Relaxed structures from a DFT study of N on O's site in amorphous In-Ga-Zn oxide (In:Ga:Zn = 2:1:2)

They can include metastable forms and reference structures, such as a clean host or a free molecule. Learned potentials proposed many of the starting structures, and made any amorphous part.

A periodic cell (Ga14In28NO90Zn28, charge +1), relaxed in r2SCAN:
161
Lattice="12.817 0 0 0 12.817 0 0 0 12.817" pbc="T T T"
Zn 6.197 0.872 0.068
In 3.489 1.836 0.113
O 2.049 5.994 0.148
Ga 3.13 7.496 0.138
Zn 8.13 8.031 0.125
Ga 0.737 0.005 0.174
O 2.224 9.045 0.245
O 5.926 8.969 0.485
O 8.784 9.69 0.699
Zn 10.787 11.088 0.709
O 6.953 11.939 0.736
O 2.219 3.402 0.796
O 11.938 9.526 0.817
O 12.09 2.929 1.018
O 7.519 6.333 0.963
O 11.977 12.614 0.994
O 2.206 0.555 1.141
Zn 10.864 7.901 1.058
Zn 10.835 4.523 1.236
O 4.152 11.153 1.329
O 9.1 1.507 1.355
O 5.156 1.84 1.408
O 11.915 6.185 1.353
Zn 5.803 7.241 1.511
Ga 5.849 10.524 1.478
Zn 11.077 1.326 1.625
Zn 2.928 5.103 1.741
O 3.875 7.107 1.83
Ga 0.892 3.082 1.963
Zn 8.308 12.547 1.998
Ga 2.918 12.093 2.255
Zn 0.182 9.668 2.411
O 9.768 11.29 2.509
O 9.767 7.999 2.639
O 1.334 11.216 2.563
Ga 5.501 3.006 2.74
Ga 8.874 9.637 2.729
In 8.082 5.637 2.835
O 7.048 10.178 2.831
O 7.198 3.691 2.906
O 9.859 4.228 2.912
O 4.344 4.445 2.856
O 1.244 4.742 2.98
In 0.16 6.472 3.134
O 1.13 8.227 3.226
Zn 3.079 8.317 3.314
In 8.747 2.312 3.368
O 6.378 7.053 3.436
O 1.148 2.096 3.48
O 10.646 1.206 3.561
O 7.729 0.417 3.671
O 4.337 9.664 3.932
O 3.018 12.58 4.031
O 12.123 10.375 4.149
In 10.723 11.993 4.243
In 4.819 5.831 4.301
Ga 0.961 11.657 4.302
Zn 12.288 1.752 4.439
O 5.326 2.193 4.4
In 6.343 9.049 4.41
Zn 10.126 7.674 4.539
Zn 1.155 3.815 4.702
O 8.917 6.102 4.74
O 11.738 6.149 4.742
O 8.759 9.31 4.711
O 3.31 7.06 4.836
In 3.431 1.621 4.892
In 10.32 4.49 4.978
O 12.597 12.806 5.127
Ga 7.502 12.238 5.183
O 8.77 2.947 5.445
O 12.157 3.396 5.411
In 3.815 11.045 5.431
Zn 6.688 3.025 5.588
O 6.235 5.037 5.569
O 1.714 10.666 5.64
O 6.185 10.98 5.614
O 2.535 3.193 5.806
O 9.287 11.899 5.799
Zn 7.527 6.551 5.932
In 12.809 9.465 5.971
O 6.47 8.124 6.255
O 10.995 8.235 6.253
O 7.303 0.764 6.442
O 3.927 0.193 6.489
In 9.638 9.874 6.596
In 12.147 6.44 6.847
In 3.019 7.593 6.824
O 0.93 7.802 6.76
In 9.129 1.456 7.066
O 10.665 4.773 7.114
O 3.834 9.647 7.133
O 11.577 10.827 7.122
Zn 12.217 12.719 7.117
O 11.146 1.563 7.171
O 3.786 5.705 7.291
O 5.756 2.915 7.352
Ga 11.937 3.263 7.383
O 0.537 4.627 7.492
In 5.917 9.713 7.484
In 5.614 0.806 7.572
In 5.735 4.991 7.628
In 2.573 4.067 7.719
O 7.694 5.895 7.822
Zn 2.645 0.648 7.927
O 0.805 0.48 8.216
O 6.124 11.553 8.475
O 3.229 2.349 8.623
In 9.22 4.594 8.581
N 8.948 9.363 8.632
O 8.555 2.711 8.658
O 12.245 6.602 9.03
O 2.765 7.839 9
Zn 11.762 10.418 9.027
O 5.928 8.392 9.073
In 2.922 9.97 9.084
In 7.822 7.507 9.205
O 11.919 3.435 9.312
Zn 7.967 11.053 9.284
O 3.069 12.076 9.329
O 0.82 9.941 9.375
O 8.882 12.786 9.369
Ga 0.248 4.933 9.506
Zn 0.889 7.922 9.489
O 10.229 9.23 9.451
O 5.831 1.156 9.617
O 5.239 4.963 9.615
O 2.123 5.016 9.725
Zn 7.753 1.511 9.946
In 4.779 2.954 9.871
Zn 3.758 6.279 9.88
O 9.354 6.044 9.994
O 11.729 12.019 10.091
In 0.989 12.415 10.084
In 5.066 12.03 10.33
In 10.871 7.434 10.494
Ga 10.218 12.803 10.674
O 4.136 10.157 10.854
O 6.944 10.68 10.961
O 7.392 7.435 11.24
In 5.652 8.684 11.169
O 12.792 7.855 11.317
O 10.35 1.687 11.445
In 12.135 2.732 11.398
O 0.087 4.668 11.433
O 0.753 1.217 11.542
O 4.239 7.18 11.548
O 3.813 3.324 11.585
Zn 2.243 4.428 11.711
O 7.429 1.902 11.798
O 4.553 0.245 12.011
Zn 8.611 5.757 11.986
O 1.32 11.362 11.97
O 9.618 11.819 12.112
Zn 0.533 9.508 12.227
O 9.975 7.229 12.332
Ga 8.05 10.947 12.371
Zn 0.185 6.302 12.548
Zn 3.172 10.653 12.495
Ga 8.985 2.417 12.553
O 9.514 4.163 12.635

A periodic cell (Ga14In28NO90Zn28, charge +1), relaxed in HSE06:
161
Lattice="12.817 0 0 0 12.817 0 0 0 12.817" pbc="T T T"
Zn 6.216 0.88 0.059
In 3.497 1.825 0.135
O 2.057 5.983 0.133
Ga 3.141 7.478 0.129
Zn 8.127 8.027 0.11
O 2.237 9.025 0.22
Ga 0.748 12.815 0.179
O 5.916 8.977 0.479
O 8.765 9.679 0.709
Zn 10.803 11.088 0.737
O 6.963 11.946 0.748
O 2.213 3.384 0.804
O 11.951 9.523 0.835
O 12.063 2.941 0.985
O 7.521 6.339 0.982
Zn 10.857 7.902 1.042
O 11.998 12.616 1.014
O 2.23 0.527 1.132
Zn 10.814 4.53 1.222
O 11.914 6.185 1.345
O 4.159 11.16 1.342
O 9.091 1.52 1.354
O 5.178 1.878 1.384
Zn 5.807 7.256 1.515
Ga 5.857 10.53 1.47
Zn 11.075 1.327 1.613
Zn 2.917 5.089 1.738
O 3.877 7.105 1.825
Ga 0.851 3.102 1.935
Zn 8.31 12.546 2.028
Ga 2.933 12.097 2.285
Zn 0.202 9.67 2.429
O 9.762 11.271 2.519
O 9.777 7.997 2.633
O 1.36 11.216 2.603
Ga 5.502 3.026 2.726
Ga 8.864 9.619 2.736
O 4.36 4.466 2.846
In 8.078 5.643 2.842
O 7.039 10.169 2.832
O 9.851 4.236 2.914
O 7.197 3.703 2.954
O 1.232 4.746 2.969
In 0.143 6.462 3.127
O 1.131 8.193 3.194
Zn 3.074 8.309 3.326
O 1.043 2.098 3.429
In 8.753 2.313 3.357
O 6.378 7.073 3.443
O 10.617 1.182 3.548
O 7.737 0.427 3.7
O 4.323 9.667 3.962
O 3.051 12.608 4.052
O 12.142 10.374 4.168
In 10.729 11.975 4.231
In 4.818 5.864 4.269
Ga 0.945 11.659 4.322
Zn 12.236 1.75 4.439
O 5.343 2.198 4.373
In 6.33 9.071 4.42
Zn 10.115 7.668 4.538
Zn 1.147 3.758 4.665
O 8.9 6.095 4.745
O 11.737 6.152 4.74
O 8.746 9.267 4.711
O 3.327 7.066 4.861
In 3.509 1.604 4.966
In 10.323 4.51 4.968
O 12.573 12.805 5.127
Ga 7.535 12.217 5.196
O 8.769 2.973 5.425
O 12.135 3.401 5.408
In 3.805 11.045 5.443
Zn 6.695 3.106 5.507
O 6.194 5.082 5.571
O 6.185 10.991 5.619
O 1.71 10.689 5.66
O 9.306 11.807 5.746
O 2.526 3.16 5.79
Zn 7.498 6.576 5.927
In 12.812 9.482 5.999
O 11.011 8.236 6.248
O 6.471 8.165 6.26
O 3.964 0.181 6.526
O 7.39 0.677 6.518
In 9.642 9.847 6.591
O 0.933 7.807 6.739
In 12.156 6.448 6.839
In 3.015 7.591 6.836
In 9.125 1.562 7.056
O 10.655 4.782 7.114
O 3.823 9.652 7.149
O 11.576 10.82 7.133
Zn 12.207 12.729 7.12
O 11.131 1.58 7.169
O 5.823 2.899 7.27
O 3.775 5.704 7.321
Ga 11.929 3.28 7.375
O 0.533 4.64 7.468
In 5.899 9.733 7.488
In 5.666 0.815 7.562
In 5.716 4.953 7.621
In 2.554 4.072 7.692
O 7.646 5.915 7.826
Zn 2.657 0.639 7.963
O 0.813 0.434 8.228
In 9.181 4.644 8.545
O 6.122 11.55 8.494
O 3.266 2.369 8.56
N 8.972 9.354 8.631
O 8.578 2.752 8.677
O 12.25 6.595 9.023
O 2.761 7.843 8.996
Zn 11.758 10.425 9.035
O 5.942 8.429 9.08
In 2.921 9.967 9.099
In 7.814 7.533 9.2
O 11.976 3.41 9.296
Zn 7.97 11.05 9.304
O 10.229 9.21 9.425
O 0.825 9.937 9.378
O 3.064 12.068 9.356
O 8.876 12.779 9.438
Ga 0.254 4.929 9.496
Zn 0.887 7.922 9.497
O 5.828 1.175 9.598
O 5.23 4.91 9.601
O 2.119 4.998 9.71
Zn 7.759 1.519 9.943
In 4.745 2.93 9.89
Zn 3.758 6.261 9.868
O 9.349 6.072 9.959
O 11.724 12.01 10.118
In 0.978 12.396 10.096
In 5.064 12.033 10.325
In 10.868 7.433 10.48
Ga 10.22 12.797 10.711
O 4.145 10.164 10.854
O 6.955 10.673 10.983
O 7.379 7.422 11.23
In 5.651 8.688 11.169
O 12.774 7.845 11.314
In 12.145 2.717 11.373
O 0.084 4.651 11.421
O 0.742 1.2 11.542
O 10.363 1.689 11.462
O 4.242 7.182 11.53
O 3.767 3.281 11.578
Zn 2.22 4.408 11.708
O 7.438 1.922 11.793
O 4.579 0.27 11.991
Zn 8.596 5.766 11.966
O 1.32 11.356 11.976
O 9.63 11.813 12.148
Zn 0.534 9.493 12.241
O 9.97 7.234 12.308
Ga 8.059 10.949 12.388
Zn 0.19 6.287 12.541
Zn 3.175 10.642 12.505
Ga 8.989 2.427 12.55
O 9.485 4.177 12.631

A periodic cell (Ga14In28NO90Zn28, net moment 1 μB), relaxed in r2SCAN:
161
Lattice="12.817 0 0 0 12.817 0 0 0 12.817" pbc="T T T"
Zn 6.221 0.752 0.027
O 2.152 5.961 0.143
Ga 3.217 7.486 0.125
Zn 8.33 7.915 0.101
Ga 0.681 12.767 0.149
In 3.517 1.793 0.162
O 2.289 9.022 0.227
O 5.841 8.983 0.425
Zn 10.657 10.977 0.638
O 7.017 11.829 0.613
O 8.815 9.645 0.733
O 7.59 6.242 0.807
O 2.308 3.362 0.895
O 11.918 9.462 0.861
O 11.908 12.486 0.94
O 2.136 0.529 1.144
O 12.21 2.798 1.164
Zn 10.967 7.796 1.185
O 4.136 11.169 1.303
O 9.137 1.395 1.395
O 5.217 1.784 1.415
Zn 11.009 4.393 1.377
O 12.026 6.096 1.444
Zn 5.854 7.285 1.436
Ga 5.85 10.545 1.397
Zn 11.121 1.214 1.669
Zn 2.984 5.094 1.762
O 3.924 7.103 1.837
Zn 8.249 12.436 1.986
Ga 1.012 2.987 2.079
Ga 2.876 12.047 2.25
Zn 0.116 9.669 2.478
O 9.76 11.241 2.523
O 9.705 7.87 2.637
O 1.288 11.197 2.602
Ga 5.545 2.976 2.739
Ga 8.844 9.579 2.701
O 4.439 4.459 2.829
In 8.129 5.658 2.811
O 7.014 10.171 2.773
O 7.238 3.689 2.91
O 9.877 4.216 2.945
O 1.301 4.687 3.049
In 0.247 6.431 3.24
O 1.146 8.212 3.175
O 6.45 7.053 3.319
Zn 3.08 8.313 3.31
In 8.764 2.272 3.382
O 7.688 0.419 3.64
O 10.7 1.218 3.592
O 1.276 2.052 3.644
O 4.279 9.678 3.949
O 3.004 12.547 4.019
O 12.11 10.339 4.206
In 10.739 11.99 4.215
In 4.88 5.879 4.258
O 5.295 2.223 4.423
In 6.3 9.106 4.374
Ga 0.992 11.647 4.359
Zn 12.321 1.728 4.543
Zn 10.132 7.646 4.547
O 8.699 9.242 4.649
In 3.335 1.667 4.799
Zn 1.129 3.869 4.826
O 8.914 6.087 4.763
O 11.757 6.113 4.795
O 3.283 6.997 4.814
In 10.295 4.474 5.035
Ga 7.471 12.294 5.198
O 12.593 12.769 5.179
O 8.745 2.949 5.457
O 12.144 3.388 5.458
In 3.847 11.081 5.476
Zn 6.664 3.151 5.569
O 6.264 5.146 5.598
O 6.17 10.997 5.572
O 1.725 10.655 5.703
O 9.27 11.927 5.702
O 2.644 3.332 5.778
Zn 7.55 6.698 5.919
In 12.793 9.483 6.059
O 6.228 8.073 6.15
O 10.959 8.237 6.251
O 3.819 0.283 6.442
O 7.262 0.751 6.523
In 9.606 9.936 6.485
O 0.928 7.77 6.726
In 3.037 7.611 6.801
In 12.131 6.441 6.91
O 3.845 9.629 7.144
In 9.042 1.54 7.19
O 11.072 1.582 7.186
O 10.657 4.785 7.187
O 11.511 10.806 7.152
Zn 12.095 12.697 7.207
O 5.87 3.083 7.38
O 3.839 5.787 7.423
In 5.476 1 7.526
Ga 11.913 3.243 7.454
O 0.561 4.574 7.521
In 5.954 9.661 7.525
In 2.646 4.094 7.712
In 5.843 5.187 7.687
O 7.796 6.208 7.844
Zn 2.541 0.67 7.904
N 8.21 9.82 8.045
O 0.707 0.586 8.222
O 5.769 11.665 8.319
O 3.375 2.33 8.512
In 9.147 4.794 8.623
O 8.554 2.89 8.737
O 2.742 7.854 9.012
In 2.851 9.991 9.034
Zn 7.679 11.442 9.04
O 12.288 6.514 9.1
O 5.971 8.244 9.096
Zn 11.562 10.17 9.062
O 8.843 0.173 9.226
In 8.119 7.947 9.238
O 0.735 9.901 9.298
O 2.907 12.096 9.313
O 11.945 3.41 9.369
O 10.252 8.782 9.352
Ga 0.321 4.866 9.538
O 5.834 1.242 9.599
Zn 0.89 7.903 9.558
O 2.192 4.974 9.733
O 5.327 5.015 9.669
Zn 3.818 6.338 9.837
In 4.807 3.035 9.876
O 11.612 11.934 9.866
Zn 7.719 1.667 9.978
In 0.848 12.344 10.034
O 9.158 6.078 10.225
In 4.937 12.131 10.253
In 10.934 7.323 10.606
Ga 10.138 12.703 10.565
O 4.074 10.192 10.789
O 6.799 11.107 10.786
In 5.635 8.802 11.093
O 7.793 8.689 11.224
O 10.359 1.514 11.449
In 12.07 2.696 11.42
O 0.05 7.773 11.4
O 0.647 1.138 11.513
O 0.163 4.585 11.489
O 4.358 7.185 11.544
O 3.794 3.256 11.585
Zn 2.278 4.39 11.728
O 7.436 1.931 11.856
O 1.261 11.303 11.948
O 9.583 11.55 11.88
O 4.51 0.23 12.02
Ga 8.004 10.626 12.102
Zn 8.875 5.499 12.159
Zn 0.546 9.443 12.321
O 10.106 7.038 12.47
Zn 3.16 10.667 12.456
Ga 9.051 2.254 12.587
Zn 0.266 6.225 12.622
O 9.829 3.926 12.653

A periodic cell (Ga14In28NO90Zn28, net moment 1 μB), relaxed in HSE06:
161
Lattice="12.817 0 0 0 12.817 0 0 0 12.817" pbc="T T T"
Zn 6.235 0.765 0.018
O 2.153 5.945 0.131
Ga 3.221 7.463 0.114
Zn 8.327 7.926 0.096
Ga 0.693 12.756 0.144
In 3.524 1.785 0.18
O 2.294 8.995 0.201
O 5.837 8.987 0.424
Zn 10.668 10.979 0.647
O 7.014 11.838 0.629
O 8.799 9.654 0.734
O 7.591 6.252 0.829
O 2.319 3.345 0.925
O 11.927 9.46 0.869
O 11.925 12.49 0.943
O 2.152 0.507 1.135
O 12.212 2.808 1.202
Zn 10.96 7.795 1.166
O 4.138 11.172 1.306
O 9.14 1.408 1.396
O 5.232 1.815 1.395
Zn 10.996 4.383 1.375
O 12.02 6.093 1.433
Zn 5.852 7.291 1.445
Ga 5.854 10.547 1.395
Zn 11.127 1.217 1.661
Zn 2.984 5.085 1.762
O 3.919 7.101 1.828
Zn 8.254 12.445 1.998
Ga 1.01 2.999 2.096
Ga 2.883 12.044 2.264
Zn 0.129 9.665 2.489
O 9.76 11.239 2.523
O 9.723 7.896 2.632
O 1.303 11.193 2.62
Ga 5.536 2.985 2.734
Ga 8.843 9.581 2.704
O 4.46 4.484 2.823
In 8.107 5.646 2.82
O 7.008 10.158 2.773
O 7.231 3.683 2.962
O 9.86 4.222 2.952
O 1.297 4.7 3.059
In 0.221 6.422 3.227
O 1.139 8.184 3.164
O 6.445 7.057 3.329
Zn 3.074 8.305 3.323
In 8.778 2.27 3.382
O 10.696 1.203 3.586
O 7.7 0.431 3.656
O 1.27 2.061 3.655
O 4.271 9.683 3.969
O 3.008 12.555 4.03
In 4.881 5.897 4.247
O 12.122 10.343 4.215
In 10.749 11.983 4.199
O 5.267 2.221 4.402
In 6.29 9.13 4.382
Ga 0.989 11.645 4.368
Zn 12.312 1.727 4.533
Zn 10.113 7.647 4.543
O 8.7 9.235 4.648
In 3.336 1.659 4.829
Zn 1.123 3.86 4.828
O 8.897 6.087 4.759
O 11.755 6.111 4.793
O 3.31 7.011 4.84
In 10.287 4.491 5.028
Ga 7.498 12.284 5.202
O 12.586 12.767 5.17
O 8.751 2.959 5.448
O 12.123 3.392 5.449
Zn 6.658 3.179 5.509
In 3.839 11.083 5.484
O 6.235 5.163 5.602
O 6.167 11.016 5.57
O 1.723 10.658 5.706
O 9.289 11.877 5.662
O 2.625 3.313 5.794
Zn 7.528 6.7 5.928
In 12.794 9.491 6.065
O 6.255 8.122 6.154
O 10.969 8.239 6.243
O 3.836 0.283 6.46
In 9.617 9.924 6.47
O 7.322 0.701 6.564
O 0.927 7.779 6.718
In 3.032 7.614 6.814
In 12.134 6.453 6.899
In 9.043 1.601 7.191
O 11.066 1.596 7.187
O 10.645 4.801 7.184
O 3.838 9.633 7.153
O 11.514 10.795 7.156
Zn 12.096 12.704 7.196
O 5.889 3.048 7.316
Ga 11.902 3.265 7.429
O 3.835 5.79 7.441
In 5.517 0.979 7.504
O 0.553 4.596 7.495
In 5.942 9.675 7.53
In 2.628 4.112 7.705
In 5.826 5.128 7.681
Zn 2.561 0.673 7.945
O 7.754 6.201 7.854
N 8.241 9.818 8.041
O 0.721 0.519 8.231
O 5.782 11.658 8.328
O 3.345 2.364 8.511
In 9.128 4.823 8.604
O 8.558 2.921 8.738
O 2.739 7.861 9.009
In 2.862 9.987 9.046
Zn 7.691 11.457 9.044
O 12.282 6.515 9.09
O 5.983 8.282 9.101
Zn 11.555 10.177 9.064
In 8.111 7.96 9.241
O 8.854 0.186 9.254
O 11.981 3.398 9.336
O 0.749 9.908 9.316
O 2.924 12.082 9.335
O 10.243 8.785 9.367
Ga 0.315 4.875 9.522
O 5.825 1.25 9.572
Zn 0.886 7.907 9.562
O 2.175 4.98 9.724
O 5.307 4.956 9.65
Zn 3.821 6.324 9.823
In 4.761 2.999 9.892
O 11.609 11.922 9.904
Zn 7.714 1.676 9.968
In 0.849 12.296 10.034
O 9.158 6.087 10.206
In 4.951 12.125 10.257
In 10.927 7.327 10.594
Ga 10.141 12.708 10.586
O 4.091 10.191 10.791
O 6.814 11.126 10.795
In 5.635 8.796 11.098
O 7.776 8.686 11.22
In 12.104 2.658 11.347
O 0.034 7.754 11.396
O 0.653 1.111 11.499
O 10.38 1.53 11.457
O 0.153 4.553 11.473
O 4.363 7.179 11.531
O 3.753 3.225 11.586
Zn 2.259 4.376 11.72
O 7.457 1.936 11.847
O 9.581 11.569 11.905
O 4.533 0.264 11.996
O 1.264 11.29 11.953
Ga 8.004 10.646 12.115
Zn 8.864 5.511 12.151
Zn 0.545 9.424 12.327
O 10.094 7.049 12.448
Zn 3.16 10.643 12.461
Ga 9.061 2.265 12.587
Zn 0.265 6.199 12.611
O 9.789 3.943 12.677

A periodic cell (Ga14In28NO90Zn28, charge -1), relaxed in r2SCAN:
161
Lattice="12.817 0 0 0 12.817 0 0 0 12.817" pbc="T T T"
Zn 6.242 0.753 0.02
Ga 3.243 7.483 0.129
Zn 8.377 7.919 0.093
In 3.538 1.787 0.155
O 2.189 5.949 0.156
O 2.323 9.023 0.237
Ga 0.703 12.754 0.15
O 5.855 8.982 0.412
Zn 10.667 10.969 0.637
O 7.038 11.829 0.611
O 8.849 9.653 0.737
O 7.62 6.25 0.798
O 2.345 3.354 0.912
O 11.936 9.458 0.863
O 11.926 12.478 0.934
O 2.156 0.521 1.147
O 12.238 2.791 1.171
Zn 10.999 7.785 1.2
O 4.153 11.165 1.307
O 9.176 1.392 1.392
O 5.239 1.793 1.407
Zn 11.032 4.386 1.38
Zn 5.881 7.287 1.429
Ga 5.87 10.544 1.382
O 12.058 6.084 1.456
Zn 11.153 1.204 1.681
Zn 3.02 5.091 1.779
O 3.952 7.103 1.836
Zn 8.279 12.439 1.973
Ga 1.04 2.983 2.085
Ga 2.891 12.037 2.255
Zn 0.117 9.674 2.492
O 9.779 11.243 2.536
O 1.297 11.198 2.611
Ga 5.57 2.983 2.736
O 9.742 7.882 2.652
Ga 8.861 9.58 2.707
In 8.146 5.653 2.807
O 7.025 10.15 2.756
O 7.272 3.682 2.86
O 4.473 4.471 2.851
O 9.906 4.219 2.954
O 1.322 4.681 3.054
O 1.158 8.206 3.141
In 0.27 6.425 3.26
O 6.476 7.037 3.302
Zn 3.09 8.304 3.298
In 8.788 2.277 3.382
O 7.709 0.431 3.619
O 10.719 1.209 3.599
O 1.292 2.046 3.652
O 4.269 9.674 3.944
O 3.016 12.546 4.022
O 12.123 10.339 4.218
In 10.741 11.983 4.244
In 4.912 5.896 4.293
O 5.317 2.21 4.411
In 6.298 9.117 4.367
Ga 1.01 11.646 4.373
Zn 12.337 1.723 4.551
Zn 10.134 7.669 4.572
O 8.696 9.256 4.651
In 3.357 1.668 4.8
Zn 1.143 3.869 4.835
O 8.928 6.097 4.761
O 11.778 6.114 4.811
O 3.259 6.966 4.792
In 10.307 4.485 5.048
Ga 7.463 12.319 5.181
O 12.605 12.765 5.19
O 8.769 2.952 5.457
O 12.159 3.387 5.46
O 6.143 11.045 5.502
In 3.872 11.089 5.481
Zn 6.66 3.096 5.618
O 6.299 5.096 5.596
O 1.738 10.654 5.718
O 9.261 11.962 5.719
O 2.676 3.347 5.764
Zn 7.545 6.706 5.903
O 6.111 7.984 6.069
In 12.787 9.498 6.086
O 10.961 8.246 6.272
O 3.812 0.303 6.446
O 7.249 0.827 6.469
In 9.553 9.946 6.539
O 0.95 7.783 6.716
In 3.073 7.631 6.774
In 12.152 6.455 6.922
O 3.894 9.634 7.135
In 9.059 1.523 7.187
O 11.09 1.588 7.192
O 10.682 4.789 7.201
O 11.497 10.813 7.164
Zn 12.096 12.694 7.222
O 5.795 3.078 7.412
O 3.872 5.804 7.397
Ga 11.937 3.249 7.454
O 0.593 4.579 7.506
In 6.026 9.617 7.499
In 5.491 0.953 7.55
In 2.682 4.114 7.694
In 5.877 5.21 7.686
O 7.822 6.234 7.825
Zn 2.547 0.679 7.917
N 8.092 9.809 7.974
O 0.714 0.564 8.23
O 5.753 11.702 8.311
O 3.307 2.349 8.559
In 9.143 4.814 8.614
O 8.547 2.903 8.711
O 2.767 7.866 8.995
In 2.899 9.998 9.017
Zn 7.71 11.408 9.017
O 12.343 6.503 9.106
O 5.975 8.18 9.111
Zn 11.571 10.159 9.076
O 8.852 0.184 9.209
In 8.195 8.062 9.213
O 0.77 9.918 9.293
O 2.922 12.099 9.323
O 12.008 3.397 9.364
O 10.343 8.746 9.421
Ga 0.374 4.86 9.534
O 5.841 1.266 9.621
Zn 0.922 7.917 9.567
O 2.236 4.996 9.73
O 5.351 5.028 9.664
In 4.806 3.054 9.84
Zn 3.874 6.379 9.814
O 11.621 11.93 9.868
Zn 7.728 1.678 9.97
In 0.866 12.307 10.032
O 9.191 6.064 10.236
In 4.967 12.133 10.25
In 10.987 7.271 10.63
Ga 10.145 12.707 10.552
O 4.102 10.187 10.786
O 6.823 11.13 10.781
In 5.665 8.787 11.078
O 7.83 8.724 11.236
O 10.388 1.522 11.43
In 12.116 2.682 11.408
O 0.108 7.749 11.418
O 0.678 1.119 11.511
O 0.205 4.572 11.49
O 3.832 3.254 11.585
O 4.379 7.178 11.552
Zn 2.333 4.407 11.716
O 7.473 1.921 11.857
O 9.595 11.569 11.883
O 4.525 0.21 12.03
O 1.28 11.286 11.957
Ga 8.025 10.621 12.087
Zn 8.889 5.492 12.152
Zn 0.575 9.426 12.341
Zn 3.191 10.665 12.448
O 10.14 7.016 12.492
Ga 9.087 2.249 12.585
Zn 0.304 6.202 12.64
O 9.849 3.925 12.665

A periodic cell (Ga14In28NO90Zn28, charge -1), relaxed in HSE06:
161
Lattice="12.817 0 0 0 12.817 0 0 0 12.817" pbc="T T T"
Zn 6.255 0.763 0.012
O 2.185 5.931 0.144
Ga 3.243 7.459 0.119
Zn 8.371 7.933 0.092
Ga 0.715 12.744 0.145
In 3.544 1.78 0.174
O 2.326 8.995 0.208
O 5.851 8.983 0.413
Zn 10.678 10.971 0.646
O 7.037 11.836 0.626
O 8.837 9.664 0.74
O 7.623 6.259 0.816
O 2.355 3.336 0.944
O 11.948 9.459 0.869
O 11.944 12.481 0.939
O 2.172 0.499 1.138
O 12.24 2.799 1.218
Zn 10.993 7.788 1.18
O 4.156 11.167 1.308
O 9.181 1.404 1.393
O 5.252 1.818 1.391
Zn 11.02 4.374 1.382
O 12.048 6.081 1.443
Zn 5.876 7.288 1.436
Ga 5.874 10.545 1.379
Zn 11.16 1.206 1.676
Zn 3.017 5.08 1.779
O 3.943 7.097 1.828
Zn 8.285 12.446 1.985
Ga 1.039 2.994 2.106
Ga 2.901 12.034 2.27
Zn 0.135 9.671 2.499
O 9.781 11.24 2.537
O 9.768 7.914 2.649
O 1.317 11.194 2.632
Ga 5.562 2.988 2.733
Ga 8.859 9.582 2.712
O 4.491 4.49 2.846
In 8.12 5.634 2.814
O 7.019 10.136 2.755
O 7.266 3.671 2.903
O 9.888 4.222 2.962
O 1.316 4.695 3.066
O 1.151 8.176 3.131
In 0.239 6.417 3.243
O 6.469 7.032 3.307
Zn 3.084 8.296 3.312
In 8.8 2.272 3.385
O 7.721 0.439 3.634
O 10.716 1.193 3.597
O 1.289 2.056 3.668
O 4.26 9.679 3.959
O 3.025 12.554 4.034
O 12.14 10.343 4.226
In 10.756 11.973 4.229
In 4.91 5.911 4.279
O 5.295 2.208 4.394
In 6.288 9.138 4.373
Ga 1.012 11.641 4.384
Zn 12.329 1.721 4.543
Zn 10.113 7.671 4.568
O 8.687 9.24 4.651
In 3.36 1.661 4.834
Zn 1.139 3.862 4.838
O 8.91 6.096 4.753
O 11.775 6.112 4.809
O 3.285 6.98 4.819
In 10.297 4.501 5.04
Ga 7.495 12.302 5.184
O 12.603 12.762 5.183
O 8.769 2.962 5.451
O 12.139 3.39 5.451
In 3.87 11.088 5.492
O 6.142 11.059 5.497
Zn 6.653 3.121 5.564
O 6.267 5.112 5.596
O 1.74 10.655 5.724
O 9.281 11.898 5.674
O 2.66 3.329 5.781
Zn 7.522 6.706 5.909
O 6.121 8.02 6.067
In 12.787 9.506 6.091
O 10.968 8.249 6.264
O 3.83 0.302 6.465
O 7.312 0.769 6.508
In 9.553 9.931 6.533
O 0.95 7.796 6.714
In 3.073 7.638 6.788
In 12.155 6.468 6.908
O 3.899 9.638 7.147
In 9.059 1.587 7.199
O 11.082 1.602 7.193
O 10.668 4.806 7.194
O 11.499 10.804 7.167
Zn 12.098 12.7 7.213
O 5.821 3.041 7.354
Ga 11.923 3.272 7.426
O 3.867 5.808 7.419
In 5.533 0.932 7.531
O 0.582 4.603 7.481
In 6.037 9.626 7.503
In 2.662 4.134 7.689
In 5.86 5.152 7.678
O 7.777 6.221 7.829
Zn 2.567 0.682 7.957
N 8.1 9.813 7.968
O 0.729 0.504 8.239
O 5.761 11.7 8.32
O 3.281 2.385 8.556
In 9.126 4.847 8.597
O 8.555 2.937 8.722
O 2.767 7.876 8.993
In 2.916 9.997 9.028
Zn 7.724 11.421 9.015
O 12.332 6.508 9.093
O 5.986 8.211 9.122
Zn 11.568 10.17 9.076
O 8.865 0.201 9.231
In 8.186 8.091 9.222
O 12.036 3.389 9.328
O 0.787 9.924 9.309
O 2.938 12.087 9.344
O 10.336 8.754 9.426
Ga 0.363 4.872 9.515
O 5.834 1.277 9.597
O 5.33 4.973 9.644
Zn 0.92 7.921 9.565
O 2.215 5.005 9.72
Zn 3.876 6.365 9.799
In 4.762 3.021 9.858
O 11.621 11.924 9.901
Zn 7.723 1.686 9.965
In 0.869 12.265 10.031
O 9.192 6.078 10.218
In 4.983 12.13 10.254
In 10.978 7.279 10.616
Ga 10.147 12.712 10.57
O 4.123 10.188 10.79
O 6.846 11.166 10.788
In 5.66 8.777 11.086
O 7.814 8.736 11.237
In 12.146 2.644 11.33
O 10.406 1.537 11.437
O 0.09 7.731 11.41
O 0.682 1.094 11.498
O 0.191 4.54 11.471
O 4.381 7.168 11.542
O 3.786 3.225 11.585
Zn 2.311 4.394 11.704
O 7.492 1.926 11.852
O 9.598 11.583 11.903
O 4.547 0.245 12.008
O 1.284 11.276 11.96
Zn 8.883 5.506 12.145
Ga 8.027 10.639 12.096
Zn 0.573 9.408 12.34
O 10.127 7.034 12.468
Zn 3.19 10.643 12.453
Ga 9.096 2.26 12.587
Zn 0.299 6.177 12.626
O 9.812 3.942 12.687
